Relaxed surfaces of Ni2MnSi (Fm-3m)

Miller indices refer to the conventional cell with roughly a = 5.7 Å. A slab's termination, or an adsorbate's site, needn't be the most stable one. Unless it was free, the lattice is the bulk crystal's, which may come from another functional.

A (110) slab (6 Mn, 12 Ni and 6 Si atoms, net moment 26.6 μB), relaxed in r2SCAN:
24
Lattice="4.0042 0 0 0 5.6628 0 0 0 24.2904" pbc="T T F"
Mn 0 0 6.906
Si 0 2.831 7.187
Ni 2.002 1.515 7.265
Ni 2.002 4.148 7.265
Si 2.002 0 9.075
Ni 0 1.37 9.12
Ni 0 4.293 9.12
Mn 2.002 2.831 9.228
Mn 0 0 11.144
Si 0 2.831 11.124
Ni 2.002 1.387 11.163
Ni 2.002 4.276 11.163
Ni 0 1.444 13.128
Mn 2.002 2.831 13.146
Ni 0 4.218 13.128
Si 2.002 0 13.166
Mn 0 0 15.062
Ni 2.002 1.462 15.171
Si 0 2.831 15.215
Ni 2.002 4.201 15.171
Ni 0 1.317 17.025
Ni 0 4.346 17.025
Si 2.002 0 17.103
Mn 2.002 2.831 17.384

A (331) slab (16 Mn, 32 Ni and 16 Si atoms, net moment 71.7 μB), relaxed in r2SCAN with the first 26 atoms held:
64
Lattice="4.0042 0 0 0 17.4538 0 0 0 24.673" pbc="T T F"
Si 0 3.674 10.388
Si 2.002 12.401 10.388
Ni 2.002 2.297 10.713
Ni 0 11.023 10.713
Mn 0 0.919 11.037
Mn 2.002 9.646 11.037
Ni 0 8.268 11.362
Ni 2.002 16.994 11.362
Si 2.002 6.89 11.687
Si 0 15.617 11.687
Ni 0 5.512 12.012
Ni 2.002 14.239 12.012
Mn 2.002 4.134 12.337
Mn 0 12.861 12.337
Ni 0 2.756 12.661
Ni 2.002 11.483 12.661
Si 2.002 1.378 12.986
Si 0 10.105 12.986
Ni 0 0 13.311
Ni 2.002 8.727 13.311
Mn 0 7.349 13.636
Mn 2.002 16.076 13.636
Ni 2.002 5.971 13.96
Ni 0 14.698 13.96
Si 0 4.593 14.285
Si 2.002 13.32 14.285
Mn 0 0 7.131
Ni 0 7.199 7.669
Ni 2.002 15.979 7.663
Si 2.002 5.947 7.914
Si 0 14.691 7.852
Mn 2.002 3.157 8.185
Mn 0 11.907 8.182
Ni 2.002 13.416 8.23
Ni 0 4.671 8.272
Ni 0 1.825 8.853
Ni 2.002 10.604 8.881
Si 2.002 0.495 8.979
Si 0 9.234 9.008
Ni 2.002 7.984 9.157
Ni 0 16.554 9.444
Mn 0 6.491 9.81
Mn 2.002 15.156 9.83
Ni 2.002 4.989 10.089
Ni 0 13.705 10.055
Ni 2.002 3.289 14.618
Ni 0 12.005 14.584
Mn 0 1.839 14.843
Mn 2.002 10.504 14.863
Ni 2.002 0.44 15.229
Ni 0 9.01 15.516
Si 2.002 7.76 15.665
Si 0 16.5 15.694
Ni 0 6.391 15.792
Ni 2.002 15.17 15.82
Ni 0 3.579 16.443
Ni 2.002 12.323 16.401
Mn 2.002 5.088 16.491
Mn 0 13.838 16.488
Si 2.002 2.304 16.821
Si 0 11.047 16.759
Ni 0 1.015 17.01
Ni 2.002 9.796 17.004
Mn 2.002 16.995 17.542

A (111) slab (4 Mn, 8 Ni and 4 Si atoms, net moment 17.2 μB), relaxed in r2SCAN with the first 6 atoms held:
16
Lattice="4.0042 0 0 -2.0021 3.4677 0 0 0 26.5402" pbc="T T F"
Ni 2.002 1.156 11.227
Si 0 0 12.044
Ni 0 2.312 12.861
Mn 2.002 1.156 13.679
Ni 0 0 14.496
Si 0 2.312 15.313
Mn 0 0 7.091
Ni 0 2.312 8.096
Si 2.002 1.156 8.669
Ni 0 0 9.579
Mn 0 2.312 10.448
Ni 2.002 1.156 16.092
Mn 0 0 16.923
Ni 0 2.312 17.99
Si 2.002 1.156 18.552
Ni 0 0 19.189

A (311) slab (12 Mn, 24 Ni and 12 Si atoms, net moment 53.1 μB), relaxed in r2SCAN:
48
Lattice="6.9354 0 0 2.3118 7.6674 0 0 0 24.5243" pbc="T T F"
Mn 6.967 0.111 7.206
Ni 5.504 4.404 7.806
Ni 4.539 0.866 7.853
Si 2.166 1.405 8.085
Si 3.317 5.313 8.108
Ni 1.638 3.691 8.343
Ni 6.559 2.213 8.442
Ni 7.998 6.109 8.456
Mn 5.56 6.666 8.569
Mn 3.963 2.974 8.885
Ni 3.377 7.354 9.458
Si 5.7 0.398 9.728
Si 6.811 4.301 9.663
Ni 3.349 0.949 10.181
Ni 4.617 4.982 10.225
Mn 1.129 2.087 10.357
Mn 2.219 5.343 10.479
Ni 5.597 2.491 10.839
Ni 6.858 6.324 10.896
Si 4.601 6.943 11.501
Si 3.493 3.142 11.578
Ni 9.226 7.647 11.791
Ni 1.296 3.834 12.104
Mn 4.561 0.726 12.264
Mn 5.842 4.502 12.26
Ni 2.172 1.394 12.42
Ni 3.489 5.248 12.734
Si 6.91 2.085 12.946
Si 8.114 5.952 13.023
Ni 5.857 6.571 13.628
Ni 4.806 2.737 13.686
Mn 3.56 7.552 14.045
Mn 2.339 3.14 14.168
Ni 5.786 0.246 14.299
Ni 7.054 4.279 14.344
Si 4.703 4.83 14.796
Si 3.592 0.927 14.861
Ni 2.403 5.541 15.067
Mn 6.441 2.254 15.64
Mn 7.155 6.23 15.955
Ni 3.844 3.014 16.083
Ni 4.717 6.786 16.068
Ni 1.83 1.537 16.182
Si 1.302 3.823 16.439
Si 2.463 7.582 16.416
Ni 4.9 0.823 16.719
Ni 5.864 4.362 16.672
Mn 3.436 5.116 17.318
